Relaxed structures from a DFT study of these cases:
- (cyclopentadienyl)tris(dimethylamido)hafnium adsorbed on a full inhibitor layer of 2,2,6,6-tetramethyl-3,5-heptanedione (enol) (bound by Hthd → C11H19O2* + ½ H2; 1.3 per nm²) on bare Cu(111)
- the reaction HfCp(NMe2)3 → C11H22HfN3* + H* (by C-H scission; HfCp(NMe2)3 = (cyclopentadienyl)tris(dimethylamido)hafnium) at a full inhibitor layer of 2,2,6,6-tetramethyl-3,5-heptanedione (enol) (bound by Hthd → C11H19O2* + ½ H2; 1.3 per nm²) on bare Cu(111)
- the reaction [C11H19O2]* + HfCp(NMe2)3 → NMe2* + [C11H19O2]Hf(C5H5)(NMe2)2* (HfCp(NMe2)3 = (cyclopentadienyl)tris(dimethylamido)hafnium) at a full inhibitor layer of 2,2,6,6-tetramethyl-3,5-heptanedione (enol) (bound by Hthd → C11H19O2* + ½ H2; 1.3 per nm²) on bare Cu(111)
- the reaction HfCp(NMe2)3 → Hf(C5H5)(NMe2)2* + NMe2* (HfCp(NMe2)3 = (cyclopentadienyl)tris(dimethylamido)hafnium) at a full inhibitor layer of 2,2,6,6-tetramethyl-3,5-heptanedione (enol) (bound by Hthd → C11H19O2* + ½ H2; 1.3 per nm²) on bare Cu(111)
- (cyclopentadienyl)tris(dimethylamido)hafnium adsorbed on a full inhibitor layer of 2,2,6,6-tetramethyl-3,5-heptanedione (enol) (bound by Hthd → C11H19O2* + ½ H2; 1.3 per nm²), less one molecule per cell, on bare Cu(111)
- the reaction HfCp(NMe2)3 → C11H22HfN3* + H* (by C-H scission; HfCp(NMe2)3 = (cyclopentadienyl)tris(dimethylamido)hafnium) at a full inhibitor layer of 2,2,6,6-tetramethyl-3,5-heptanedione (enol) (bound by Hthd → C11H19O2* + ½ H2; 1.3 per nm²), less one molecule per cell, on bare Cu(111)

They can include metastable forms and reference structures, such as a clean host or a free molecule. Learned potentials proposed many of the starting structures, and made any amorphous part.

A slab (C22Cu108H42HfN3O2), relaxed in r2SCAN+rVV10 with the first 54 atoms held:
178
Lattice="13.0813 0 0 -6.5407 11.3288 0 0 0 27.5" pbc="T T F"
Cu 2.907 0 6
Cu 7.267 0 6
Cu 11.628 0 6
Cu 0.727 1.259 6
Cu 5.087 1.259 6
Cu 9.448 1.259 6
Cu -1.454 2.518 6
Cu 2.907 2.518 6
Cu 7.267 2.518 6
Cu 0.727 3.776 6
Cu 5.087 3.776 6
Cu 9.448 3.776 6
Cu -1.454 5.035 6
Cu 2.907 5.035 6
Cu 7.267 5.035 6
Cu -3.634 6.294 6
Cu 0.727 6.294 6
Cu 5.087 6.294 6
Cu -1.454 7.553 6
Cu 2.907 7.553 6
Cu 7.267 7.553 6
Cu -3.634 8.811 6
Cu 0.727 8.811 6
Cu 5.087 8.811 6
Cu -5.814 10.07 6
Cu -1.453 10.07 6
Cu 2.907 10.07 6
Cu 1.454 0 8.055
Cu 5.814 0 8.055
Cu 10.174 0 8.055
Cu -0.727 1.259 8.055
Cu 3.634 1.259 8.055
Cu 7.994 1.259 8.055
Cu 1.454 2.518 8.055
Cu 5.814 2.518 8.055
Cu 10.174 2.518 8.055
Cu -0.727 3.776 8.055
Cu 3.634 3.776 8.055
Cu 7.994 3.776 8.055
Cu -2.907 5.035 8.055
Cu 1.454 5.035 8.055
Cu 5.814 5.035 8.055
Cu -0.727 6.294 8.055
Cu 3.634 6.294 8.055
Cu 7.994 6.294 8.055
Cu -2.907 7.553 8.055
Cu 1.454 7.553 8.055
Cu 5.814 7.553 8.055
Cu -5.087 8.811 8.055
Cu -0.727 8.811 8.055
Cu 3.634 8.811 8.055
Cu -2.907 10.07 8.055
Cu 1.454 10.07 8.055
Cu 5.814 10.07 8.055
Cu 2.172 1.246 10.095
Cu 10.895 1.241 10.09
Cu 6.539 1.255 10.115
Cu -0.003 2.504 10.089
Cu 4.353 2.5 10.086
Cu 8.713 2.515 10.134
Cu 2.175 3.763 10.09
Cu 6.541 3.761 10.114
Cu 10.883 3.768 10.136
Cu -0.021 5.019 10.114
Cu 4.351 5.027 10.086
Cu 8.717 5.015 10.133
Cu -2.191 6.273 10.116
Cu 2.178 6.281 10.089
Cu 6.539 6.271 10.106
Cu -0.003 7.538 10.088
Cu 4.353 7.548 10.094
Cu 8.717 7.53 10.111
Cu -2.194 8.801 10.088
Cu 2.173 8.798 10.096
Cu 6.529 8.802 10.088
Cu -4.377 10.06 10.089
Cu -0.013 10.055 10.092
Cu 4.351 10.058 10.099
Cu -2.193 11.312 10.086
Cu 2.167 11.311 10.088
Cu 6.529 11.319 10.103
Cu 0.726 1.235 12.139
Cu 5.048 1.226 12.123
Cu 9.455 1.192 12.112
Cu 2.888 2.492 12.131
Cu 11.647 2.459 12.116
Cu 0.735 3.748 12.132
Cu 5.028 3.758 12.099
Cu 2.889 5.014 12.13
Cu 0.738 6.286 12.12
Cu 5.059 6.284 12.12
Cu 2.897 7.532 12.136
Cu -1.441 7.579 12.097
Cu 7.237 7.56 12.128
Cu -3.652 8.822 12.125
Cu 0.724 8.8 12.131
Cu 5.076 8.798 12.142
Cu 2.898 10.043 12.137
Cu -1.469 10.064 12.133
Cu 7.254 10.054 12.135
Cu -3.649 11.307 12.135
Cu 0.716 11.286 12.132
Cu 7.213 2.44 12.18
Cu 9.469 3.706 12.196
Cu -1.392 5.023 12.186
Cu 7.212 5.066 12.159
Cu 9.412 6.341 12.161
Cu 5.083 11.285 12.152
O 7.86 3.721 13.764
O -2.836 5.169 13.77
H -1.368 7.285 14.281
H 2.836 7.474 14.331
H 0.5 1.522 14.432
H 5.32 3.44 14.362
H 11.244 1.73 14.479
H 6.864 1.414 14.564
H -0.352 5.009 14.714
H 6.514 7.266 14.753
H -4.951 9.384 14.825
H 1.973 9.737 14.795
C 7.942 3.866 15.043
C 10.054 5.208 15.043
H 4.304 6.911 15.143
C -1.754 7.33 15.307
C 3.386 7.477 15.3
H -2.683 7.907 15.301
C 0.474 1.014 15.421
C 5.496 3.674 15.419
H 1.342 0.357 15.468
H 10.244 0.663 15.461
C 11.199 1.196 15.451
H 5.409 4.757 15.543
N 12.321 0.294 15.603
C 6.977 1.656 15.625
C 6.792 7.812 15.647
C 8.953 4.606 15.659
N 3.637 8.821 15.747
C 7.651 8.932 15.685
C -0.658 5.122 15.759
C 2.379 9.545 15.805
C 6.869 3.166 15.878
C -1.964 5.923 15.878
H -1.011 7.867 15.903
H 7.944 1.273 15.962
H 4.704 3.19 15.995
H 2.741 6.923 16.003
H 6.188 1.132 16.17
H 0.598 1.814 16.171
H 11.173 1.965 16.241
H -0.766 4.124 16.194
H 0.141 5.646 16.289
H 2.496 10.501 16.32
H 1.618 8.966 16.353
Hf 5.347 9.773 16.401
H 8.895 4.697 16.728
C 6.355 7.548 16.969
C -5.329 9.361 17.03
H 5.667 6.77 17.27
C 7.01 3.421 17.38
C -2.349 6.056 17.352
H -4.755 10.203 17.389
H -3.281 6.614 17.474
H 6.937 4.484 17.62
H 7.956 3.037 17.769
H -2.451 5.084 17.84
C 6.954 8.503 17.827
H 6.203 2.903 17.902
H -1.561 6.603 17.874
N 4.539 10.507 18.135
H 12.212 0.943 18.19
H 3.304 8.842 18.46
C 11.613 0.316 18.852
H 6.814 8.575 18.896
C 3.717 9.694 19.005
H 10.804 0.936 19.271
H 2.875 10.275 19.413
H 12.25 0.012 19.7
H 4.284 9.305 19.869

A slab (C22Cu108H42HfN3O2), relaxed in r2SCAN+rVV10 with the first 54 atoms held:
178
Lattice="13.0813 0 0 -6.5407 11.3288 0 0 0 27.5" pbc="T T F"
Cu 2.907 0 6
Cu 7.267 0 6
Cu 11.628 0 6
Cu 0.727 1.259 6
Cu 5.087 1.259 6
Cu 9.448 1.259 6
Cu -1.454 2.518 6
Cu 2.907 2.518 6
Cu 7.267 2.518 6
Cu 0.727 3.776 6
Cu 5.087 3.776 6
Cu 9.448 3.776 6
Cu -1.454 5.035 6
Cu 2.907 5.035 6
Cu 7.267 5.035 6
Cu -3.634 6.294 6
Cu 0.727 6.294 6
Cu 5.087 6.294 6
Cu -1.454 7.553 6
Cu 2.907 7.553 6
Cu 7.267 7.553 6
Cu -3.634 8.811 6
Cu 0.727 8.811 6
Cu 5.087 8.811 6
Cu -5.814 10.07 6
Cu -1.453 10.07 6
Cu 2.907 10.07 6
Cu 1.454 0 8.055
Cu 5.814 0 8.055
Cu 10.174 0 8.055
Cu -0.727 1.259 8.055
Cu 3.634 1.259 8.055
Cu 7.994 1.259 8.055
Cu 1.454 2.518 8.055
Cu 5.814 2.518 8.055
Cu 10.174 2.518 8.055
Cu -0.727 3.776 8.055
Cu 3.634 3.776 8.055
Cu 7.994 3.776 8.055
Cu -2.907 5.035 8.055
Cu 1.454 5.035 8.055
Cu 5.814 5.035 8.055
Cu -0.727 6.294 8.055
Cu 3.634 6.294 8.055
Cu 7.994 6.294 8.055
Cu -2.907 7.553 8.055
Cu 1.454 7.553 8.055
Cu 5.814 7.553 8.055
Cu -5.087 8.811 8.055
Cu -0.727 8.811 8.055
Cu 3.634 8.811 8.055
Cu -2.907 10.07 8.055
Cu 1.454 10.07 8.055
Cu 5.814 10.07 8.055
Cu 2.176 1.245 10.096
Cu 10.894 1.241 10.087
Cu 6.545 1.259 10.121
Cu -0.002 2.505 10.089
Cu 4.354 2.501 10.09
Cu 2.178 3.762 10.088
Cu 6.54 3.754 10.111
Cu -0.024 5.017 10.116
Cu 4.355 5.024 10.088
Cu 8.723 5.006 10.125
Cu -2.183 6.272 10.112
Cu 2.177 6.278 10.088
Cu 6.533 6.283 10.083
Cu -0.005 7.539 10.091
Cu 4.352 7.545 10.098
Cu 8.711 7.542 10.086
Cu -2.192 8.799 10.089
Cu 2.171 8.795 10.096
Cu 6.528 8.803 10.091
Cu -4.373 10.06 10.091
Cu -0.014 10.053 10.092
Cu 4.351 10.055 10.098
Cu -2.187 11.312 10.087
Cu 2.166 11.311 10.087
Cu 6.533 11.318 10.103
Cu 8.719 2.52 10.153
Cu 10.879 3.766 10.151
Cu 0.737 1.23 12.14
Cu 5.053 1.224 12.127
Cu 9.466 1.177 12.103
Cu 11.655 2.439 12.102
Cu 2.901 2.493 12.134
Cu 0.744 3.743 12.119
Cu 5.048 3.761 12.114
Cu 2.896 5.011 12.126
Cu 7.221 5.065 12.105
Cu 0.737 6.287 12.119
Cu 5.07 6.278 12.122
Cu 9.41 6.333 12.106
Cu 2.897 7.527 12.134
Cu -1.454 7.565 12.116
Cu 7.244 7.55 12.126
Cu -3.646 8.809 12.128
Cu 0.718 8.792 12.137
Cu 5.08 8.791 12.147
Cu 2.897 10.032 12.138
Cu 7.26 10.046 12.135
Cu -1.467 10.054 12.138
Cu -3.642 11.302 12.132
Cu 0.716 11.281 12.125
Cu 5.089 11.274 12.148
Cu 7.206 2.457 12.201
Cu -1.4 5.043 12.196
Cu 9.451 3.74 12.255
O 8.151 3.224 13.877
O -2.515 4.623 13.874
H 3.081 7.243 14.327
H 0.576 1.444 14.363
H 11.328 1.664 14.492
H 5.565 3.484 14.46
H -0.078 5.146 14.515
H -1.688 7.119 14.472
H 6.722 1.205 14.592
H 2.169 9.508 14.666
H 6.704 7.154 14.785
H -4.822 9.315 14.777
C 8.202 3.431 15.139
C 10.358 4.707 15.132
H 4.505 6.726 15.235
H 1.447 0.23 15.314
C 0.595 0.908 15.34
C 3.584 7.302 15.319
C 11.342 1.167 15.485
C 5.768 3.635 15.527
C -1.863 6.979 15.545
N 12.434 0.221 15.579
H 10.368 0.688 15.61
C -0.284 5.029 15.583
C 6.875 1.386 15.659
H 5.867 4.709 15.704
C 6.973 7.735 15.659
N 3.822 8.666 15.704
C 7.798 8.88 15.655
C 2.564 9.391 15.692
H -0.137 3.978 15.841
C 9.24 4.138 15.757
H -2.868 7.344 15.776
C -1.696 5.504 15.943
H 7.76 0.828 15.975
C 7.032 2.881 15.964
H 2.904 6.789 16.022
H 0.786 1.687 16.098
H 4.902 3.266 16.083
H 0.453 5.625 16.128
H -1.135 7.593 16.081
H 2.674 10.384 16.131
H 6.009 0.988 16.194
H 11.425 1.966 16.24
H 1.794 8.857 16.273
Hf 5.49 9.68 16.37
H 9.173 4.259 16.822
C 6.556 7.5 16.994
C -5.184 9.355 16.985
H 5.896 6.712 17.327
H -4.634 10.227 17.31
C 7.219 3.06 17.471
C -1.89 5.377 17.455
H 8.119 2.555 17.828
H 7.272 4.114 17.754
H -1.835 4.336 17.785
H -2.843 5.799 17.78
C 7.134 8.499 17.815
H 6.362 2.622 17.987
H -1.096 5.931 17.959
N 4.639 10.384 18.094
H 12.342 0.8 18.192
H 3.383 8.727 18.381
C 11.699 0.189 18.828
H 6.998 8.602 18.881
C 3.779 9.579 18.936
H 10.885 0.828 19.203
H 2.927 10.167 19.31
H 5.749 11.207 19.707
H 4.31 9.192 19.821

A slab (C22Cu108H42HfN3O2), relaxed in r2SCAN+rVV10 with the first 54 atoms held:
178
Lattice="13.0813 0 0 -6.5407 11.3288 0 0 0 27.5" pbc="T T F"
Cu 2.907 0 6
Cu 7.267 0 6
Cu 11.628 0 6
Cu 0.727 1.259 6
Cu 5.087 1.259 6
Cu 9.448 1.259 6
Cu -1.454 2.518 6
Cu 2.907 2.518 6
Cu 7.267 2.518 6
Cu 0.727 3.776 6
Cu 5.087 3.776 6
Cu 9.448 3.776 6
Cu -1.454 5.035 6
Cu 2.907 5.035 6
Cu 7.267 5.035 6
Cu -3.634 6.294 6
Cu 0.727 6.294 6
Cu 5.087 6.294 6
Cu -1.454 7.553 6
Cu 2.907 7.553 6
Cu 7.267 7.553 6
Cu -3.634 8.811 6
Cu 0.727 8.811 6
Cu 5.087 8.811 6
Cu -5.814 10.07 6
Cu -1.453 10.07 6
Cu 2.907 10.07 6
Cu 1.454 0 8.055
Cu 5.814 0 8.055
Cu 10.174 0 8.055
Cu -0.727 1.259 8.055
Cu 3.634 1.259 8.055
Cu 7.994 1.259 8.055
Cu 1.454 2.518 8.055
Cu 5.814 2.518 8.055
Cu 10.174 2.518 8.055
Cu -0.727 3.776 8.055
Cu 3.634 3.776 8.055
Cu 7.994 3.776 8.055
Cu -2.907 5.035 8.055
Cu 1.454 5.035 8.055
Cu 5.814 5.035 8.055
Cu -0.727 6.294 8.055
Cu 3.634 6.294 8.055
Cu 7.994 6.294 8.055
Cu -2.907 7.553 8.055
Cu 1.454 7.553 8.055
Cu 5.814 7.553 8.055
Cu -5.087 8.811 8.055
Cu -0.727 8.811 8.055
Cu 3.634 8.811 8.055
Cu -2.907 10.07 8.055
Cu 1.454 10.07 8.055
Cu 5.814 10.07 8.055
Cu 2.171 1.242 10.092
Cu 10.892 1.248 10.084
Cu 6.539 1.261 10.112
Cu -0.006 2.502 10.087
Cu 4.352 2.499 10.082
Cu 8.711 2.521 10.136
Cu 2.172 3.762 10.083
Cu 6.541 3.765 10.118
Cu 10.885 3.766 10.111
Cu 0.009 5.03 10.095
Cu 4.357 5.037 10.091
Cu 8.712 5.021 10.144
Cu -2.197 6.275 10.109
Cu 2.192 6.298 10.117
Cu 6.534 6.272 10.123
Cu -0.006 7.539 10.083
Cu 4.335 7.546 10.088
Cu 8.722 7.527 10.115
Cu -2.19 8.801 10.088
Cu 2.186 8.777 10.127
Cu 6.521 8.797 10.095
Cu 4.355 10.049 10.104
Cu -4.371 10.055 10.087
Cu -0.009 10.055 10.086
Cu -2.192 11.31 10.086
Cu 2.171 11.316 10.082
Cu 6.532 11.316 10.094
Cu 0.719 1.238 12.132
Cu 5.047 1.222 12.108
Cu 9.45 1.219 12.123
Cu 2.876 2.485 12.131
Cu 11.641 2.481 12.121
Cu 0.722 3.744 12.129
Cu 5.012 3.76 12.089
Cu -1.394 5.025 12.104
Cu 2.879 4.984 12.104
Cu 0.733 6.302 12.134
Cu 5.057 6.292 12.141
Cu -1.454 7.562 12.104
Cu 7.269 7.561 12.123
Cu -3.645 8.819 12.132
Cu 0.706 8.81 12.119
Cu -1.471 10.057 12.132
Cu 2.882 10.064 12.109
Cu 7.254 10.06 12.127
Cu -3.654 11.307 12.133
Cu 0.711 11.296 12.119
Cu 5.08 11.309 12.116
Cu 7.241 2.449 12.182
Cu 9.478 3.721 12.187
Cu 7.213 5.044 12.185
Cu -3.642 6.326 12.191
Cu 5.066 8.801 12.168
Cu 2.854 7.504 12.422
H 4.479 7.566 13.129
O 9.602 5.041 13.847
O 7.16 3.615 13.884
H 11.248 0.003 14.348
H 5.218 2.013 14.345
H 1.074 6.551 14.445
H 1.297 9.472 14.379
H 2.797 5.977 14.531
C 2.13 6.829 14.454
H -2.471 7.372 14.485
H -0.982 5.317 14.587
H -6.074 10.586 14.565
H 7.427 0.804 14.676
H 4.957 5.579 14.662
H 7.031 7.196 15.006
C 7.465 3.462 15.117
C 9.463 4.961 15.122
N 2.45 7.915 15.222
C 1.38 8.888 15.321
C 5.235 2.318 15.396
H 3.464 10.684 15.416
C 4.522 10.978 15.381
H 4.698 3.266 15.472
C -2.706 7.238 15.546
H 0.41 8.399 15.472
C 5.244 6.031 15.603
C 6.783 10.262 15.597
C 7.378 1.082 15.735
C 8.506 4.161 15.742
C -1.213 5.227 15.654
H -3.707 7.642 15.718
N 5.399 9.877 15.729
C 6.357 6.875 15.79
H 7.45 9.435 15.836
C 6.664 2.431 15.924
H -1.122 4.172 15.927
H 11.194 0.513 16.05
H 4.688 1.562 15.964
C -2.617 5.763 15.961
H 8.397 1.118 16.129
H -1.995 7.83 16.128
H 1.565 9.581 16.141
H -0.466 5.796 16.215
H 6.823 0.301 16.263
Hf 4.298 8.281 16.285
H -6.056 11.111 16.253
H 8.562 4.08 16.813
C 4.591 5.877 16.853
H 3.7 5.292 17.035
C 6.4 7.247 17.155
C 6.615 2.762 17.421
C -2.872 5.667 17.466
H 6.241 3.773 17.594
H 7.12 7.908 17.615
H 9.208 6.017 17.726
H 10.33 4.648 17.838
C 5.314 6.622 17.817
H 5.941 2.059 17.916
H 7.592 2.663 17.898
N 3.401 9.096 17.921
H -2.148 6.296 17.989
H 2.133 7.42 18.048
H 4.538 10.839 18.153
C 2.404 8.313 18.62
C 3.757 10.28 18.669
H 1.48 8.891 18.773
H 2.889 10.944 18.802
H 5.068 6.717 18.864
H 2.752 7.988 19.613
H 4.127 10.029 19.675

A slab (C22Cu108H42HfN3O2), relaxed in r2SCAN+rVV10 with the first 54 atoms held:
178
Lattice="13.0813 0 0 -6.5407 11.3288 0 0 0 27.5" pbc="T T F"
Cu 2.907 0 6
Cu 7.267 0 6
Cu 11.628 0 6
Cu 0.727 1.259 6
Cu 5.087 1.259 6
Cu 9.448 1.259 6
Cu -1.454 2.518 6
Cu 2.907 2.518 6
Cu 7.267 2.518 6
Cu 0.727 3.776 6
Cu 5.087 3.776 6
Cu 9.448 3.776 6
Cu -1.454 5.035 6
Cu 2.907 5.035 6
Cu 7.267 5.035 6
Cu -3.634 6.294 6
Cu 0.727 6.294 6
Cu 5.087 6.294 6
Cu -1.454 7.553 6
Cu 2.907 7.553 6
Cu 7.267 7.553 6
Cu -3.634 8.811 6
Cu 0.727 8.811 6
Cu 5.087 8.811 6
Cu -5.814 10.07 6
Cu -1.453 10.07 6
Cu 2.907 10.07 6
Cu 1.454 0 8.055
Cu 5.814 0 8.055
Cu 10.174 0 8.055
Cu -0.727 1.259 8.055
Cu 3.634 1.259 8.055
Cu 7.994 1.259 8.055
Cu 1.454 2.518 8.055
Cu 5.814 2.518 8.055
Cu 10.174 2.518 8.055
Cu -0.727 3.776 8.055
Cu 3.634 3.776 8.055
Cu 7.994 3.776 8.055
Cu -2.907 5.035 8.055
Cu 1.454 5.035 8.055
Cu 5.814 5.035 8.055
Cu -0.727 6.294 8.055
Cu 3.634 6.294 8.055
Cu 7.994 6.294 8.055
Cu -2.907 7.553 8.055
Cu 1.454 7.553 8.055
Cu 5.814 7.553 8.055
Cu -5.087 8.811 8.055
Cu -0.727 8.811 8.055
Cu 3.634 8.811 8.055
Cu -2.907 10.07 8.055
Cu 1.454 10.07 8.055
Cu 5.814 10.07 8.055
Cu 4.364 0 10.122
Cu 2.172 1.24 10.091
Cu 10.901 1.247 10.088
Cu 6.538 1.264 10.148
Cu -0.002 2.504 10.088
Cu 4.358 2.495 10.112
Cu 8.699 2.509 10.146
Cu 6.543 3.747 10.126
Cu 2.173 3.767 10.083
Cu 10.88 3.758 10.118
Cu 0.002 5.024 10.094
Cu 4.349 5.024 10.079
Cu 8.721 5.014 10.113
Cu -2.183 6.279 10.09
Cu 2.177 6.301 10.119
Cu 6.535 6.286 10.081
Cu -0.008 7.526 10.096
Cu 4.345 7.543 10.087
Cu 8.711 7.542 10.089
Cu -2.193 8.793 10.092
Cu 2.17 8.794 10.087
Cu 6.51 8.8 10.115
Cu -4.367 10.051 10.088
Cu -0.017 10.054 10.081
Cu 4.354 10.058 10.092
Cu 2.179 11.297 10.101
Cu 6.539 11.313 10.095
Cu 0.724 1.238 12.137
Cu 9.479 1.182 12.094
Cu -1.434 2.49 12.125
Cu 2.872 2.506 12.111
Cu 0.717 3.75 12.123
Cu 5.045 3.801 12.105
Cu -1.437 5.032 12.121
Cu 2.889 5.019 12.124
Cu 7.241 5.07 12.104
Cu -3.635 6.305 12.119
Cu 5.083 6.272 12.102
Cu -1.466 7.528 12.134
Cu 7.257 7.55 12.132
Cu -3.645 8.795 12.144
Cu 0.687 8.781 12.104
Cu -1.473 10.026 12.129
Cu 7.258 10.045 12.138
Cu -3.667 11.294 12.128
Cu 0.742 11.251 12.098
Cu 5.106 11.316 12.126
Cu 5.032 1.202 12.201
Cu 9.498 3.785 12.199
Cu 0.736 6.273 12.193
Cu 2.895 7.531 12.195
Cu 5.075 8.789 12.19
Cu 2.906 10.023 12.18
Cu 7.273 2.488 12.257
H 3.614 8.772 13.161
O 6 1.921 13.913
O 8.452 3.269 13.92
H 3.427 1.904 14.436
H 9.316 5.755 14.525
H 10.886 3.751 14.565
H 0.45 5.717 14.587
H 4.506 5.802 14.624
H 0.247 8.812 14.574
H 2.702 11.221 14.574
H 5.122 11.208 14.619
H 2.294 5.536 14.714
H -1.728 11.1 14.717
C 1.42 6.17 14.79
H 6.12 7.896 14.893
C 6.063 2.112 15.173
C 8.239 3.354 15.173
H -0.609 7.461 15.324
N 1.503 7.337 15.388
C 0.267 8.107 15.426
C 3.599 2.156 15.487
H 3.618 3.246 15.571
C 10.678 3.636 15.633
C 9.134 5.614 15.596
C 4.736 6.296 15.561
C 5.107 10.8 15.645
C 2.722 10.873 15.621
C 5.604 7.398 15.704
C 4.881 0.019 15.78
C 7.114 2.796 15.798
H 8.134 5.993 15.822
H 5.991 10.174 15.761
H 1.79 10.312 15.784
H 10.801 2.579 15.885
N 3.897 10.055 15.885
C 4.905 1.538 16.001
C 9.275 4.137 15.992
H 2.75 1.774 16.061
H -3.215 6.217 16.142
H -1.655 4.211 16.186
H -0.753 10.889 16.184
H 11.729 0.327 16.331
H 9.223 0.427 16.276
H -2.524 10.909 16.285
Hf 3.292 8.208 16.379
H 0.207 8.672 16.357
C 4.237 5.958 16.846
H 7.049 2.911 16.864
H 3.541 5.161 17.07
C 5.641 7.751 17.076
C 5.029 1.819 17.499
C 9.075 4.01 17.503
H 6.201 8.566 17.509
H 5.034 2.891 17.711
H 9.119 2.969 17.832
H 8.125 4.44 17.826
C 4.803 6.854 17.785
H 5.934 1.377 17.921
H 4.173 1.379 18.015
H 9.873 4.557 18.012
N 2.266 8.649 18.077
H 1.609 6.65 18.189
H 2.789 10.661 18.341
H 4.615 6.866 18.848
C 1.603 7.57 18.781
C 2.256 9.866 18.859
H 0.551 7.816 18.984
H 1.228 10.207 19.053
H 2.081 7.353 19.749
H 2.735 9.718 19.839

A slab (C11Cu108H19O2), relaxed in r2SCAN+rVV10 with the first 54 atoms held:
140
Lattice="13.0813 0 0 -6.5407 11.3288 0 0 0 25" pbc="T T F"
Cu 2.907 0 6
Cu 7.267 0 6
Cu 11.628 0 6
Cu 0.727 1.259 6
Cu 5.087 1.259 6
Cu 9.448 1.259 6
Cu -1.454 2.518 6
Cu 2.907 2.518 6
Cu 7.267 2.518 6
Cu 0.727 3.776 6
Cu 5.087 3.776 6
Cu 9.448 3.776 6
Cu -1.454 5.035 6
Cu 2.907 5.035 6
Cu 7.267 5.035 6
Cu -3.634 6.294 6
Cu 0.727 6.294 6
Cu 5.087 6.294 6
Cu -1.454 7.553 6
Cu 2.907 7.553 6
Cu 7.267 7.553 6
Cu -3.634 8.811 6
Cu 0.727 8.811 6
Cu 5.087 8.811 6
Cu -5.814 10.07 6
Cu -1.453 10.07 6
Cu 2.907 10.07 6
Cu 1.454 0 8.056
Cu 5.814 0 8.056
Cu 10.174 0 8.056
Cu -0.727 1.259 8.056
Cu 3.634 1.259 8.056
Cu 7.994 1.259 8.056
Cu 1.454 2.518 8.056
Cu 5.814 2.518 8.056
Cu 10.174 2.518 8.056
Cu -0.727 3.776 8.056
Cu 3.634 3.776 8.056
Cu 7.994 3.776 8.056
Cu -2.907 5.035 8.056
Cu 1.454 5.035 8.056
Cu 5.814 5.035 8.056
Cu -0.727 6.294 8.056
Cu 3.634 6.294 8.056
Cu 7.994 6.294 8.056
Cu -2.907 7.553 8.056
Cu 1.454 7.553 8.056
Cu 5.814 7.553 8.056
Cu -5.087 8.811 8.056
Cu -0.727 8.811 8.056
Cu 3.634 8.811 8.056
Cu -2.907 10.07 8.056
Cu 1.454 10.07 8.056
Cu 5.814 10.07 8.056
Cu 2.171 1.242 10.087
Cu 10.9 1.245 10.089
Cu 6.534 1.255 10.131
Cu -0.003 2.507 10.092
Cu 4.361 2.505 10.114
Cu 8.706 2.508 10.131
Cu 2.174 3.77 10.089
Cu 6.538 3.756 10.133
Cu 10.883 3.762 10.113
Cu 0 5.024 10.088
Cu 4.357 5.016 10.113
Cu 8.709 5.015 10.115
Cu -2.186 6.28 10.088
Cu 2.173 6.289 10.091
Cu 6.534 6.271 10.115
Cu -0.008 7.539 10.094
Cu 4.348 7.545 10.09
Cu 8.705 7.54 10.089
Cu -2.195 8.795 10.092
Cu 2.171 8.8 10.097
Cu 6.524 8.8 10.091
Cu -4.374 10.051 10.087
Cu -0.012 10.051 10.088
Cu 4.351 10.059 10.098
Cu -2.182 11.326 10.113
Cu 2.173 11.312 10.086
Cu 6.532 11.315 10.095
Cu 0.704 1.232 12.133
Cu 9.471 1.194 12.111
Cu 2.845 2.5 12.096
Cu 11.638 2.484 12.128
Cu 0.708 3.763 12.136
Cu -1.436 5.033 12.119
Cu 2.872 5.035 12.13
Cu -3.622 6.318 12.1
Cu 0.718 6.279 12.137
Cu 5.058 6.308 12.141
Cu -1.455 7.54 12.136
Cu 2.891 7.538 12.138
Cu 7.252 7.56 12.134
Cu -3.649 8.802 12.134
Cu 0.717 8.779 12.139
Cu 5.072 8.798 12.138
Cu -1.464 10.026 12.128
Cu 2.904 10.034 12.142
Cu 7.25 10.05 12.136
Cu -3.673 11.294 12.118
Cu 0.738 11.257 12.114
Cu 5.085 11.3 12.141
Cu 5.034 1.178 12.177
Cu 7.293 2.433 12.185
Cu 5.032 3.814 12.156
Cu 9.514 3.764 12.174
Cu 7.235 5.078 12.162
O 5.665 2.486 13.739
O 8.085 3.84 13.74
H 3.129 2.261 14.309
H 9.657 5.846 14.343
H 4.576 0.195 14.527
H 10.613 3.517 14.505
C 5.757 2.601 15.021
C 7.948 3.804 15.022
C 3.299 2.493 15.368
C 9.371 5.807 15.4
H 3.237 3.577 15.491
H 8.492 6.442 15.537
C 4.709 0.428 15.589
C 6.822 3.255 15.643
C 10.344 3.499 15.566
C 4.65 1.942 15.843
C 9.105 4.364 15.848
H 5.663 0.006 15.911
H 2.489 2.026 15.932
H 10.18 2.459 15.856
H -2.881 6.226 15.974
H -1.885 3.888 16.127
H -2.636 11.262 16.137
H 6.801 3.291 16.716
C 4.781 2.196 17.346
C 8.831 4.358 17.353
H 4.753 3.262 17.582
H 7.955 4.957 17.609
H 8.69 3.346 17.737
H 5.7 1.769 17.752
H 3.943 1.72 17.858
H 9.691 4.789 17.868
